Relaxed structures from a DFT study of interstitial C near the interface of SiO2 on 4H-SiC(11-20)

They can include metastable forms and reference structures, such as a clean host or a free molecule. Learned potentials proposed many of the starting structures, and made any amorphous part.

A periodic cell (C81H4O57Si106, charge +1, net moment 1 μB), relaxed in r2SCAN:
248
Lattice="10.6618 0 0 0 10.0772 0 0.455 0.5969 26.1351" pbc="T T T"
C 8.096 2.129 0.526
Si 2.803 0.167 0.622
C 2.819 2.09 0.584
C 6.409 9.531 0.63
Si 8.107 0.231 0.734
Si 4.564 5.201 0.724
C 4.548 7.089 0.657
Si 6.338 7.632 0.661
Si 1.014 2.643 0.774
Si 6.321 2.736 0.775
C 0.929 4.54 0.784
C 6.329 4.607 0.824
Si 9.918 5.359 0.805
C 10.057 7.227 0.796
C 1.088 9.522 0.771
Si 1.184 7.677 0.907
Si 9.017 2.739 2.146
Si 0.124 0.181 2.236
Si 5.44 0.158 2.174
Si 3.692 2.677 2.188
C 3.681 4.56 2.241
C 7.267 7.116 2.22
C 3.67 9.625 2.196
C 9.01 9.668 2.238
C 5.456 2.045 2.259
C 0.114 2.063 2.264
C 9.022 4.627 2.279
Si 1.909 5.169 2.294
Si 7.245 5.232 2.317
Si 3.72 7.722 2.255
Si 9.042 7.78 2.265
C 1.988 7.037 2.383
C 2.789 2.066 3.74
C 8.128 2.095 3.724
C 6.354 9.622 3.729
Si 2.796 0.174 3.751
Si 8.123 0.203 3.768
Si 1.008 2.687 3.798
Si 6.347 2.689 3.786
C 1.013 4.568 3.821
C 6.345 4.578 3.816
Si 4.574 5.206 3.784
Si 9.907 5.219 3.816
C 4.611 7.105 3.776
C 9.913 7.12 3.801
Si 1.034 7.725 3.831
Si 6.376 7.739 3.768
C 1.024 9.615 3.77
Si 0.13 0.173 5.313
Si 5.46 0.171 5.288
C 0.124 2.063 5.326
C 5.459 2.064 5.316
Si 3.681 2.688 5.292
Si 9.013 2.698 5.295
C 3.684 4.577 5.317
C 9.015 4.584 5.336
Si 1.911 5.207 5.341
Si 7.24 5.213 5.338
C 7.252 7.109 5.31
Si 3.697 7.729 5.309
Si 9.021 7.739 5.327
C 3.686 9.617 5.292
C 9.01 9.63 5.305
C 1.921 7.103 5.351
Si 2.795 0.17 6.835
Si 8.124 0.176 6.843
C 2.792 2.064 6.832
C 8.122 2.069 6.838
C 4.584 7.103 6.84
Si 6.357 7.731 6.842
C 6.349 9.618 6.832
Si 1.015 2.689 6.862
Si 6.346 2.69 6.854
C 1.02 4.577 6.872
C 6.35 4.578 6.866
Si 4.577 5.209 6.852
Si 9.909 5.213 6.864
C 9.913 7.108 6.858
Si 1.027 7.73 6.87
C 1.018 9.618 6.852
C 5.455 2.063 8.392
C 10.784 2.066 8.405
Si 3.678 2.686 8.372
Si 9.011 2.691 8.383
C 3.688 4.574 8.388
C 9.019 4.579 8.393
Si 1.914 5.208 8.401
Si 7.245 5.21 8.393
C 1.919 7.104 8.397
C 7.249 7.104 8.377
Si 3.693 7.726 8.371
Si 9.023 7.731 8.388
C 3.683 9.614 8.374
C 9.012 9.619 8.382
Si 5.458 10.246 8.375
Si 10.788 10.25 8.39
C 2.784 2.057 9.901
C 8.117 2.064 9.924
Si 1.01 2.689 9.946
Si 6.342 2.687 9.932
C 1.027 4.575 9.941
C 6.358 4.574 9.932
Si 4.583 5.203 9.92
Si 9.915 5.209 9.92
C 4.591 7.096 9.893
C 9.922 7.103 9.92
Si 1.03 7.729 9.925
Si 6.365 7.727 9.907
C 1.011 9.621 9.931
C 6.345 9.616 9.916
Si 2.789 10.242 9.911
Si 8.121 10.246 9.917
Si 3.665 2.678 11.427
C 7.281 7.1 11.434
Si 3.703 7.71 11.417
C 3.677 9.6 11.449
Si 5.442 10.247 11.45
C 5.441 2.062 11.479
C 10.77 2.077 11.513
Si 9 2.69 11.458
C 3.694 4.559 11.457
C 9.033 4.576 11.456
Si 1.928 5.207 11.471
Si 7.258 5.205 11.457
C 1.929 7.101 11.45
Si 9.05 7.733 11.455
C 9.007 9.619 11.454
Si 10.781 10.256 11.473
C 2.735 2.03 12.912
C 4.654 7.031 12.884
Si 6.387 7.733 12.939
C 8.08 2.041 12.997
Si 6.328 2.685 13.024
C 1.08 4.616 13.046
C 6.377 4.563 13.016
Si 4.598 5.155 12.994
Si 9.95 5.228 12.967
C 9.953 7.11 13.002
Si 1.071 7.74 12.994
C 0.998 9.616 13.011
C 6.308 9.624 12.983
Si 2.765 10.229 12.979
Si 8.087 10.222 12.986
Si 1.015 2.721 13.06
Si 3.558 2.594 14.434
Si 8.973 2.726 14.441
Si 3.86 7.672 14.374
C 9.039 4.606 14.478
Si 7.289 5.292 14.49
C 2.079 7.2 14.499
C 7.262 7.151 14.488
Si 9.021 7.698 14.525
C 3.722 9.52 14.467
C 8.986 9.554 14.472
Si 10.7 10.206 14.52
C 5.355 2.03 14.575
C 10.72 2.027 14.592
C 3.725 4.493 14.582
Si 1.99 5.321 14.588
Si 5.458 10.21 14.573
H 8.492 9.932 15.375
H 2.872 2.082 15.636
O 4.747 7.248 15.717
O 0.961 5.056 15.821
O 6.194 9.45 15.835
O 3.055 9.478 15.783
O 5.483 2.688 15.866
O 6.437 4.998 15.857
Si 10.016 5.313 15.913
O 9.696 6.922 15.858
Si 6.282 7.801 15.942
Si 1.794 8.385 15.92
O 0.559 9.435 15.873
O 8.443 2.34 15.965
O 0.334 2.426 16
Si 4.985 4.287 15.976
Si 9.676 2.81 16.937
O 9.604 4.427 17.224
O 1.745 7.511 17.27
O 4.35 4.604 17.413
O 6.91 7.447 17.401
O 9.657 2.062 18.339
Si 1.832 7.785 18.848
Si 7.163 8.084 18.865
O 8.654 8.769 18.888
Si 4.546 4.269 18.971
O 3.397 8.056 19.123
O 0.72 8.973 19.09
O 5.926 9.086 19.153
O 3.931 2.833 19.289
O 6.116 4.263 19.335
O 3.756 10.443 19.624
Si 9.937 9.23 19.741
O 1.453 6.541 19.822
Si 4.458 9.036 19.835
Si 9.294 2.099 19.905
O 3.782 5.351 19.872
O 7.201 7.034 20.079
Si 3.284 1.737 20.249
O 7.744 2.397 20.183
O 1.683 1.939 20.261
O 9.666 0.597 20.381
Si 6.855 3.658 20.642
O 10.15 3.162 20.752
Si 2.496 5.711 20.773
Si 0.991 2.968 21.302
O 1.738 4.401 21.321
O 7.737 4.833 21.301
O 4.61 8.626 21.388
Si 7.189 6.324 21.527
C 10.247 8.549 21.536
O 5.778 3.252 21.747
O 3.692 1.791 21.809
O 0.731 8.427 21.839
O 3.065 6.569 22.026
O 5.719 6.391 22.191
Si 4.432 7.367 22.39
O 8.24 7.013 22.552
Si 4.972 2.22 22.675
O 1.018 2.32 22.791
O 5.882 0.937 22.989
Si 8.956 8.367 22.986
O 7.941 9.575 23.171
O 8.07 2.039 23.928
O 4.409 7.906 23.905
Si 7.154 0.702 23.952
O 4.524 2.916 24.043
O 10.036 3.783 24.047
O 10.045 8.18 24.14
Si 0.857 3.15 24.172
O 2.22 4.042 24.338
O 7.597 4.582 24.433
Si 8.642 3.317 24.756
Si 3.63 3.684 25.131
O 7.437 7.421 25.445
Si 3.956 8.358 25.382
O 6.457 10.497 25.403
O 4.315 5.11 25.532
Si 7.763 5.796 25.527
Si 10.288 8.987 25.511
O 0.954 9.957 25.549
O 3.863 9.997 25.477
O 9.138 10.129 25.546
O 0.757 2.461 25.636
H 6.011 2.905 25.739
O 9.374 5.664 25.699
O 2.468 7.75 25.71
H 1.906 5.538 26.048

A periodic cell (C81H4O57Si106, charge +1, net moment 1 μB), relaxed in r2SCAN:
248
Lattice="10.6618 0 0 0 10.0772 0 0.455 0.5969 26.1351" pbc="T T T"
C 8.087 2.155 0.488
Si 2.797 0.189 0.631
C 2.802 2.109 0.582
C 6.411 9.557 0.641
Si 8.111 0.24 0.708
Si 4.551 5.224 0.711
C 4.541 7.113 0.668
C 10.031 7.254 0.712
Si 6.323 7.675 0.708
Si 1.001 2.667 0.761
Si 6.315 2.753 0.76
C 0.927 4.562 0.761
C 6.331 4.625 0.78
Si 9.919 5.38 0.772
C 1.081 9.55 0.771
Si 1.161 7.702 0.892
Si 9.016 2.766 2.131
Si 0.12 0.204 2.231
Si 5.437 0.183 2.173
C 5.449 2.071 2.241
Si 3.68 2.7 2.182
C 3.677 4.582 2.23
C 7.26 7.135 2.231
Si 9.037 7.8 2.225
C 3.668 9.647 2.197
C 9.008 9.691 2.215
C 0.107 2.088 2.252
C 9.019 4.655 2.25
Si 1.903 5.192 2.282
Si 7.24 5.253 2.303
Si 3.705 7.743 2.259
C 1.97 7.061 2.368
C 2.784 2.086 3.731
C 8.122 2.116 3.699
C 6.349 9.643 3.721
Si 2.791 0.194 3.75
Si 8.119 0.221 3.752
Si 1.003 2.708 3.79
Si 6.34 2.709 3.774
C 1.008 4.588 3.806
C 6.339 4.597 3.795
Si 4.567 5.227 3.779
Si 9.903 5.242 3.798
C 4.602 7.125 3.773
C 9.906 7.143 3.769
Si 1.026 7.747 3.824
Si 6.369 7.759 3.772
C 1.019 9.636 3.762
Si 0.125 0.191 5.308
Si 5.455 0.19 5.283
C 0.119 2.082 5.315
C 5.455 2.082 5.301
Si 3.675 2.706 5.288
Si 9.009 2.716 5.283
C 3.679 4.595 5.308
C 9.011 4.603 5.316
Si 1.905 5.226 5.334
Si 7.235 5.231 5.327
C 1.913 7.121 5.341
C 7.246 7.126 5.302
Si 3.69 7.747 5.308
Si 9.016 7.757 5.309
C 3.681 9.635 5.286
C 9.006 9.648 5.287
Si 2.79 0.186 6.833
Si 8.12 0.191 6.833
C 2.787 2.08 6.824
C 8.119 2.085 6.822
Si 6.342 2.705 6.845
Si 4.572 5.224 6.849
C 4.578 7.118 6.833
C 9.908 7.124 6.84
Si 6.352 7.746 6.835
C 1.013 9.634 6.843
C 6.344 9.634 6.82
Si 1.01 2.705 6.858
C 1.016 4.592 6.862
C 6.346 4.593 6.851
Si 9.904 5.228 6.853
Si 1.021 7.746 6.865
C 5.452 2.076 8.378
C 10.782 2.079 8.397
Si 3.674 2.699 8.369
Si 9.007 2.704 8.375
C 3.683 4.587 8.383
C 9.015 4.591 8.38
Si 1.909 5.221 8.4
Si 7.24 5.222 8.384
C 1.913 7.116 8.392
C 7.245 7.116 8.361
Si 3.687 7.738 8.369
Si 9.019 7.743 8.377
C 3.678 9.627 8.367
C 9.008 9.632 8.368
Si 5.453 10.26 8.366
Si 10.784 10.263 8.387
C 2.781 2.068 9.896
C 8.115 2.074 9.912
Si 1.008 2.699 9.945
Si 6.339 2.696 9.924
C 1.025 4.586 9.938
C 6.354 4.583 9.919
Si 4.579 5.213 9.922
Si 9.912 5.218 9.915
C 4.585 7.106 9.888
C 9.918 7.112 9.907
Si 1.026 7.739 9.927
Si 6.359 7.737 9.891
C 1.006 9.631 9.926
C 6.34 9.626 9.899
Si 2.784 10.252 9.91
Si 8.117 10.256 9.908
Si 3.663 2.685 11.429
C 9.031 4.583 11.447
Si 7.253 5.211 11.447
C 7.277 7.106 11.405
Si 3.696 7.719 11.416
Si 9.047 7.739 11.445
C 3.671 9.609 11.446
C 9.002 9.625 11.443
Si 5.436 10.258 11.434
C 5.438 2.071 11.463
C 10.77 2.085 11.507
Si 9 2.695 11.453
C 3.692 4.566 11.461
Si 1.926 5.214 11.477
C 1.924 7.108 11.456
Si 10.777 10.262 11.472
C 2.733 2.04 12.913
C 4.641 7.037 12.883
Si 6.377 7.739 12.9
C 8.08 2.045 12.982
Si 6.328 2.688 13.016
C 6.373 4.568 13.002
Si 4.594 5.16 13.008
Si 9.951 5.229 12.964
C 9.954 7.111 12.989
Si 1.07 7.743 13.01
C 0.992 9.619 13.009
C 6.301 9.629 12.959
Si 2.755 10.237 12.982
Si 8.082 10.225 12.977
Si 1.015 2.725 13.062
C 1.083 4.622 13.054
Si 3.565 2.596 14.439
Si 8.969 2.721 14.431
C 7.266 7.151 14.418
Si 3.844 7.682 14.377
C 5.354 2.04 14.539
C 9.035 4.601 14.47
Si 7.287 5.293 14.468
C 2.068 7.203 14.543
Si 9.022 7.693 14.508
C 3.711 9.523 14.467
C 8.985 9.55 14.463
Si 5.435 10.23 14.536
Si 10.697 10.205 14.519
C 10.716 2.026 14.586
C 3.73 4.498 14.621
Si 1.988 5.322 14.613
H 8.49 9.927 15.365
H 2.881 2.07 15.636
O 4.764 7.264 15.705
O 6.449 5.013 15.845
O 0.952 5.05 15.841
O 9.685 6.906 15.844
Si 6.3 7.832 15.831
O 3.066 9.481 15.805
O 6.198 9.477 15.786
O 8.435 2.324 15.95
O 5.509 2.671 15.857
Si 10.003 5.293 15.915
O 0.559 9.447 15.877
O 0.328 2.416 15.999
Si 5.025 4.255 16.006
Si 1.798 8.404 15.98
Si 9.664 2.774 16.937
O 9.589 4.394 17.223
O 7.083 7.493 17.205
O 1.725 7.623 17.395
O 4.51 4.503 17.513
O 9.63 1.98 18.317
Si 7.35 8.055 18.667
O 8.769 8.788 18.903
Si 1.863 7.71 18.998
Si 4.721 4.146 19.063
O 6.037 8.829 19.175
O 3.424 8.041 19.251
O 4.118 2.695 19.389
O 6.297 4.202 19.479
O 0.738 8.761 19.521
C 7.59 6.593 19.832
Si 9.389 1.984 19.905
O 1.611 6.357 19.864
O 3.973 5.238 19.972
Si 4.627 8.817 19.976
Si 9.913 9.085 20.047
O 4.109 10.318 19.988
O 1.824 1.765 20.259
O 7.845 2.256 20.272
Si 3.432 1.619 20.364
O 9.804 0.545 20.475
O 10.294 3.091 20.647
Si 6.971 3.496 20.778
Si 2.641 5.55 20.829
O 7.182 6.734 20.947
Si 1.095 2.819 21.265
O 1.899 4.216 21.323
O 4.922 8.174 21.424
O 9.557 8.248 21.384
O 7.875 4.482 21.7
O 5.786 3.11 21.774
O 3.64 1.793 21.96
O 3.175 6.362 22.137
Si 4.558 7.096 22.572
Si 7.333 5.645 22.669
Si 4.976 2.142 22.763
O 0.993 2.237 22.787
O 5.759 6 22.831
Si 8.997 8.277 22.894
O 5.861 0.834 23.029
O 8.346 6.804 23.142
O 7.938 9.467 23.18
Si 7.175 0.606 23.946
O 8 2.038 23.903
O 4.404 7.922 23.94
O 10.235 8.403 23.927
O 10.012 3.757 23.983
O 4.593 2.917 24.108
Si 0.851 3.119 24.131
O 2.226 3.997 24.296
O 7.579 4.731 24.27
Si 8.648 3.278 24.719
Si 3.623 3.686 25.132
Si 3.951 8.389 25.401
Si 10.319 9.045 25.4
O 6.461 10.487 25.41
O 4.285 5.129 25.529
Si 7.781 5.889 25.54
O 7.467 7.495 25.516
O 0.965 10.027 25.546
O 3.862 10.028 25.484
O 9.13 10.156 25.501
O 0.717 2.503 25.627
H 6.035 2.936 25.702
O 9.369 5.621 25.666
O 2.459 7.784 25.704
H 1.911 5.556 26.027

A periodic cell (C81H4O57Si106, charge +1, net moment 1 μB), relaxed in r2SCAN:
248
Lattice="10.6618 0 0 0 10.0772 0 0.455 0.5969 26.1351" pbc="T T T"
C 8.118 2.133 0.518
Si 2.818 0.182 0.634
C 2.836 2.1 0.583
C 6.436 9.533 0.612
Si 8.133 0.229 0.715
Si 4.582 5.206 0.723
C 4.568 7.096 0.667
C 10.068 7.239 0.748
Si 6.36 7.637 0.661
Si 1.03 2.652 0.766
Si 6.34 2.738 0.768
C 0.944 4.548 0.776
C 6.346 4.61 0.816
Si 9.934 5.368 0.79
C 1.105 9.535 0.769
Si 1.197 7.688 0.893
Si 9.03 2.745 2.14
Si 0.136 0.187 2.232
Si 5.456 0.164 2.16
Si 3.705 2.685 2.187
C 3.692 4.567 2.238
C 7.281 7.12 2.218
Si 9.056 7.785 2.24
C 3.684 9.632 2.2
C 9.024 9.672 2.227
C 0.127 2.07 2.256
C 5.469 2.051 2.252
C 9.035 4.635 2.268
Si 1.919 5.176 2.291
Si 7.257 5.236 2.312
Si 3.729 7.728 2.259
C 1.993 7.045 2.375
C 2.797 2.071 3.737
C 8.137 2.099 3.717
C 6.361 9.626 3.721
Si 2.804 0.179 3.751
Si 8.131 0.206 3.758
Si 1.015 2.692 3.794
Si 6.354 2.693 3.782
C 1.019 4.573 3.818
C 6.351 4.583 3.812
Si 4.58 5.211 3.785
Si 9.913 5.224 3.81
C 4.616 7.11 3.779
C 9.919 7.126 3.787
Si 1.039 7.731 3.827
Si 6.383 7.743 3.765
C 1.031 9.62 3.768
Si 0.131 0.176 5.311
Si 5.462 0.175 5.283
C 0.126 2.067 5.323
C 5.461 2.067 5.311
Si 3.683 2.691 5.292
Si 9.015 2.701 5.293
C 3.685 4.581 5.317
C 9.016 4.588 5.332
Si 1.911 5.211 5.342
Si 7.24 5.216 5.337
C 7.251 7.112 5.31
Si 3.697 7.732 5.311
Si 9.021 7.742 5.319
C 3.687 9.62 5.293
C 9.011 9.633 5.3
C 1.92 7.107 5.352
Si 2.791 0.173 6.836
Si 8.12 0.178 6.84
C 2.788 2.067 6.831
C 8.119 2.072 6.837
C 4.577 7.105 6.844
Si 6.351 7.732 6.842
C 6.344 9.62 6.831
Si 1.01 2.691 6.863
Si 6.342 2.691 6.854
C 1.015 4.58 6.874
C 6.345 4.58 6.865
Si 4.571 5.21 6.856
Si 9.903 5.215 6.865
C 9.906 7.111 6.858
Si 1.02 7.732 6.872
C 1.013 9.621 6.853
C 5.447 2.064 8.392
C 10.776 2.068 8.406
Si 3.669 2.687 8.375
Si 9.001 2.692 8.386
C 3.676 4.575 8.392
C 9.008 4.58 8.396
Si 1.902 5.209 8.408
Si 7.233 5.21 8.396
C 1.904 7.105 8.406
C 7.236 7.105 8.38
Si 3.68 7.726 8.373
Si 9.01 7.732 8.389
C 3.671 9.614 8.377
C 9.001 9.62 8.383
Si 5.447 10.247 8.374
Si 10.777 10.251 8.391
C 2.77 2.057 9.905
C 8.103 2.064 9.928
Si 6.327 2.684 9.938
C 6.341 4.573 9.933
Si 4.565 5.201 9.927
Si 9.898 5.208 9.927
C 4.569 7.095 9.897
C 9.901 7.103 9.929
Si 1.009 7.729 9.936
Si 6.344 7.726 9.908
C 0.993 9.621 9.937
C 6.327 9.615 9.92
Si 2.772 10.242 9.913
Si 8.104 10.246 9.918
Si 0.996 2.689 9.951
C 1.011 4.576 9.95
Si 3.646 2.675 11.436
C 7.251 7.097 11.439
Si 3.673 7.709 11.416
C 5.423 2.06 11.485
C 10.752 2.078 11.518
Si 8.981 2.688 11.468
C 3.671 4.556 11.467
C 9.012 4.575 11.464
Si 1.905 5.207 11.486
Si 7.232 5.2 11.46
C 1.897 7.101 11.473
Si 9.02 7.731 11.461
C 3.652 9.599 11.454
C 8.983 9.618 11.46
Si 5.418 10.247 11.454
Si 10.758 10.256 11.477
C 2.711 2.031 12.919
C 4.609 7.027 12.886
Si 6.345 7.729 12.935
C 8.061 2.04 13.009
Si 6.304 2.674 13.044
C 6.348 4.557 13.014
Si 4.566 5.148 13.008
Si 9.923 5.222 12.979
C 9.912 7.106 13.019
Si 1.027 7.741 13.02
C 0.966 9.616 13.022
C 6.279 9.618 12.992
Si 2.735 10.231 12.982
Si 8.056 10.22 12.987
Si 0.994 2.72 13.068
C 1.055 4.618 13.066
Si 3.537 2.578 14.449
Si 3.78 7.672 14.353
Si 8.948 2.718 14.461
C 9.011 4.6 14.493
Si 7.26 5.274 14.478
C 7.213 7.134 14.485
Si 8.97 7.695 14.533
C 3.688 9.515 14.469
C 8.95 9.55 14.48
Si 10.663 10.214 14.519
C 5.328 2.018 14.582
C 10.695 2.031 14.6
C 3.693 4.485 14.612
Si 1.954 5.32 14.618
C 2.012 7.209 14.556
Si 5.42 10.196 14.582
H 8.447 9.94 15.373
H 2.837 2.065 15.642
O 4.642 7.202 15.688
O 6.419 4.971 15.841
O 6.135 9.388 15.849
O 3.031 9.502 15.798
O 5.437 2.666 15.902
O 0.919 5.077 15.857
Si 9.97 5.309 15.935
O 9.622 6.924 15.895
Si 6.169 7.736 15.895
O 0.515 9.472 15.891
O 8.438 2.318 15.997
O 0.324 2.427 16.011
Si 4.97 4.263 15.997
Si 1.762 8.44 15.974
Si 9.674 2.796 16.961
O 9.569 4.413 17.246
O 6.637 7.24 17.384
O 1.663 7.758 17.441
O 4.425 4.618 17.47
O 9.702 2.054 18.38
C 8.833 8.24 18.625
Si 6.989 7.875 18.795
O 9.445 9.243 18.923
Si 4.715 4.249 19.003
Si 2.061 7.818 18.986
O 3.662 7.967 19.107
O 6.039 9.121 19.14
O 4.143 2.789 19.301
O 6.297 4.224 19.339
O 3.796 10.416 19.616
O 1.28 9.082 19.713
O 1.654 6.495 19.819
Si 4.58 9.062 19.858
Si 9.493 2.242 19.965
O 3.997 5.309 19.974
O 7.213 7.017 20.121
Si 3.409 1.744 20.249
O 1.828 2.051 20.233
O 7.942 2.412 20.328
Si 10.531 9.486 20.307
O 10.086 0.882 20.639
O 10.354 3.417 20.642
Si 6.98 3.654 20.699
Si 2.687 5.72 20.819
Si 1.133 3.065 21.296
O 1.959 4.436 21.431
O 7.821 4.852 21.368
O 9.962 8.537 21.43
O 4.766 8.68 21.409
Si 7.273 6.334 21.618
O 3.793 1.751 21.81
O 5.857 3.246 21.756
O 3.169 6.68 22.026
O 5.795 6.411 22.252
Si 4.546 7.434 22.427
O 8.303 7.049 22.613
Si 5.058 2.206 22.692
O 1.053 2.362 22.756
Si 9.111 8.417 22.828
O 5.973 0.928 22.983
O 8.078 9.614 23.093
Si 7.262 0.677 23.93
O 8.129 2.05 23.922
O 4.488 7.974 23.929
O 4.564 2.913 24.038
O 10.069 3.803 24.035
O 10.215 8.306 23.989
Si 0.887 3.168 24.159
O 2.258 4.044 24.334
O 7.618 4.587 24.425
Si 8.677 3.332 24.754
Si 3.664 3.682 25.129
O 7.46 7.43 25.449
Si 3.993 8.389 25.404
Si 10.331 9.004 25.44
O 6.515 10.471 25.366
O 4.342 5.114 25.526
Si 7.78 5.806 25.518
O 0.985 9.987 25.544
O 3.899 10.027 25.492
O 9.159 10.125 25.519
O 0.78 2.473 25.62
H 6.034 2.895 25.734
O 9.391 5.666 25.685
O 2.501 7.776 25.698
H 1.927 5.545 26.043

A periodic cell (C81H4O57Si106, charge +1, net moment 1 μB), relaxed in r2SCAN:
248
Lattice="10.6618 0 0 0 10.0772 0 0.455 0.5969 26.1351" pbc="T T T"
C 8.109 2.117 0.534
Si 2.826 0.156 0.616
C 2.841 2.083 0.576
C 4.57 7.083 0.649
Si 4.581 5.196 0.731
Si 6.358 7.63 0.67
C 6.419 9.53 0.655
Si 8.12 0.222 0.754
Si 1.034 2.632 0.774
Si 6.335 2.731 0.782
C 0.946 4.529 0.787
C 6.346 4.604 0.83
Si 9.936 5.348 0.815
C 10.083 7.215 0.821
C 1.112 9.511 0.775
Si 1.211 7.664 0.915
Si 0.142 0.171 2.241
Si 5.456 0.15 2.194
Si 3.708 2.668 2.189
Si 9.032 2.729 2.154
C 3.698 4.552 2.243
C 7.285 7.11 2.224
C 3.687 9.617 2.195
C 9.028 9.659 2.25
C 5.472 2.038 2.263
C 0.131 2.053 2.262
C 9.036 4.617 2.283
Si 1.926 5.158 2.3
Si 7.261 5.226 2.325
Si 3.74 7.715 2.257
Si 9.061 7.771 2.283
C 2.011 7.027 2.388
C 2.802 2.057 3.737
C 8.142 2.086 3.727
C 6.368 9.614 3.741
Si 2.809 0.165 3.752
Si 8.137 0.195 3.779
Si 1.022 2.678 3.8
Si 6.36 2.682 3.792
C 1.026 4.558 3.823
C 6.359 4.571 3.819
Si 4.588 5.198 3.789
Si 9.921 5.209 3.823
C 4.627 7.097 3.776
C 9.928 7.11 3.812
Si 1.05 7.716 3.837
Si 6.39 7.731 3.776
C 1.038 9.605 3.772
Si 0.141 0.164 5.317
Si 5.471 0.164 5.297
C 0.135 2.054 5.325
C 5.47 2.056 5.317
Si 3.692 2.679 5.295
Si 9.024 2.689 5.301
C 3.695 4.569 5.317
C 9.026 4.574 5.338
Si 1.922 5.198 5.346
Si 7.251 5.204 5.345
C 7.264 7.1 5.315
Si 3.709 7.72 5.312
Si 9.033 7.73 5.337
C 3.697 9.609 5.292
C 9.022 9.62 5.311
C 1.933 7.093 5.354
Si 2.803 0.162 6.837
Si 8.132 0.168 6.849
C 2.8 2.056 6.83
C 8.13 2.061 6.839
C 4.593 7.094 6.84
Si 6.365 7.722 6.848
C 6.357 9.61 6.837
Si 1.023 2.68 6.864
Si 6.354 2.681 6.859
C 1.028 4.568 6.872
C 6.358 4.57 6.868
Si 4.585 5.2 6.856
Si 9.917 5.204 6.87
C 9.922 7.099 6.865
Si 1.035 7.721 6.873
C 1.026 9.609 6.853
C 5.461 2.055 8.393
C 10.79 2.057 8.402
Si 3.684 2.678 8.373
Si 9.016 2.683 8.387
C 3.693 4.566 8.387
C 9.024 4.57 8.394
Si 1.919 5.199 8.404
Si 7.25 5.201 8.399
C 1.924 7.095 8.397
C 7.254 7.096 8.381
Si 3.698 7.717 8.372
Si 9.027 7.723 8.394
C 3.688 9.605 8.373
C 9.017 9.611 8.384
Si 5.463 10.238 8.38
Si 10.793 10.242 8.392
C 2.787 2.048 9.899
C 8.119 2.056 9.923
Si 1.014 2.68 9.946
Si 6.344 2.678 9.938
C 1.028 4.566 9.939
C 6.36 4.566 9.934
Si 4.585 5.194 9.921
Si 9.917 5.2 9.924
C 4.593 7.087 9.891
C 9.923 7.095 9.924
Si 1.031 7.721 9.925
Si 6.366 7.719 9.912
C 1.013 9.612 9.93
C 6.346 9.608 9.919
Si 2.791 10.233 9.911
Si 8.122 10.239 9.919
Si 3.667 2.669 11.429
C 1.926 7.092 11.447
C 7.279 7.093 11.439
Si 3.701 7.702 11.412
C 3.676 9.591 11.447
C 5.443 2.055 11.481
C 10.77 2.069 11.505
Si 9.001 2.681 11.46
C 3.693 4.55 11.452
C 9.031 4.568 11.455
Si 1.927 5.198 11.47
Si 7.256 5.196 11.462
Si 9.046 7.726 11.457
C 9.004 9.612 11.455
Si 5.44 10.241 11.454
Si 10.778 10.249 11.471
C 2.732 2.021 12.907
C 4.649 7.02 12.876
Si 6.379 7.728 12.943
C 8.08 2.037 12.994
Si 6.326 2.675 13.039
C 1.073 4.606 13.041
C 6.374 4.557 13.018
Si 4.594 5.145 12.99
Si 9.944 5.22 12.966
C 9.943 7.103 13.005
Si 1.06 7.732 12.987
C 0.993 9.608 13.008
C 6.303 9.618 12.989
Si 2.76 10.222 12.975
Si 8.08 10.217 12.985
Si 1.015 2.711 13.051
Si 3.56 2.577 14.431
Si 8.972 2.719 14.436
Si 3.84 7.665 14.353
C 9.032 4.601 14.48
Si 7.278 5.283 14.493
C 7.248 7.144 14.499
C 2.065 7.187 14.485
Si 9.007 7.696 14.527
C 3.717 9.507 14.46
C 8.978 9.55 14.471
Si 10.692 10.2 14.511
C 5.35 2.025 14.571
C 10.719 2.022 14.578
C 3.715 4.483 14.57
Si 1.985 5.309 14.578
Si 5.442 10.205 14.579
H 8.484 9.928 15.374
H 2.861 2.071 15.628
O 4.71 7.224 15.699
O 0.955 5.059 15.815
O 6.17 9.427 15.845
O 3.041 9.461 15.779
O 5.454 2.689 15.885
O 6.421 4.998 15.86
Si 10.011 5.315 15.905
O 9.681 6.923 15.865
Si 6.237 7.775 15.941
Si 1.781 8.373 15.895
O 0.546 9.426 15.867
O 8.456 2.335 15.97
O 0.35 2.431 15.981
Si 4.967 4.282 15.966
Si 9.7 2.819 16.918
O 9.608 4.431 17.223
O 1.717 7.499 17.255
O 4.3 4.642 17.386
O 6.762 7.402 17.445
O 9.734 2.073 18.323
O 8.55 8.974 18.478
Si 1.804 7.875 18.804
Si 7.12 8.213 18.791
Si 4.464 4.322 18.943
O 0.729 9.13 18.953
O 3.38 8.072 19.094
O 5.861 9.17 19.143
O 4.072 2.801 19.239
O 6.009 4.485 19.378
Si 9.849 9.312 19.377
O 3.591 10.459 19.629
O 3.516 5.279 19.816
Si 4.39 9.1 19.819
Si 9.241 2.091 19.855
O 1.343 6.74 19.879
O 7.697 2.519 20.001
Si 3.288 1.818 20.219
O 1.713 2.162 20.217
O 7.39 7.352 20.162
O 9.534 0.545 20.259
Si 6.842 3.767 20.568
C 9.751 8.003 20.743
O 10.06 3.081 20.813
Si 2.338 5.791 20.78
O 7.753 4.957 21.169
Si 0.925 3.047 21.315
O 1.485 4.566 21.382
O 4.529 8.714 21.382
Si 7.166 6.415 21.487
O 3.737 1.881 21.765
O 5.876 3.297 21.753
O 9.749 8.533 21.839
O 5.628 6.434 21.974
O 2.996 6.639 21.996
Si 4.381 7.417 22.338
Si 5.013 2.283 22.65
O 1.055 2.349 22.776
O 8.048 6.929 22.756
O 5.878 0.975 22.995
Si 8.779 8.243 23.253
O 7.841 9.508 23.31
O 8.089 2.01 23.943
O 4.426 7.881 23.882
Si 7.113 0.719 23.996
O 4.552 2.97 24.017
O 10.048 3.764 24.051
Si 0.878 3.152 24.172
O 10.046 8.137 24.201
O 2.235 4.051 24.343
O 7.614 4.554 24.449
Si 8.661 3.292 24.769
Si 3.649 3.692 25.131
O 7.476 7.419 25.441
Si 3.973 8.34 25.37
O 4.329 5.119 25.537
Si 7.783 5.775 25.534
O 0.976 9.944 25.549
O 3.871 9.979 25.464
O 6.435 10.546 25.454
O 0.782 2.45 25.63
Si 10.313 8.979 25.554
O 9.156 10.11 25.573
H 6.019 2.921 25.743
O 9.394 5.658 25.702
O 2.486 7.735 25.709
H 1.921 5.531 26.053
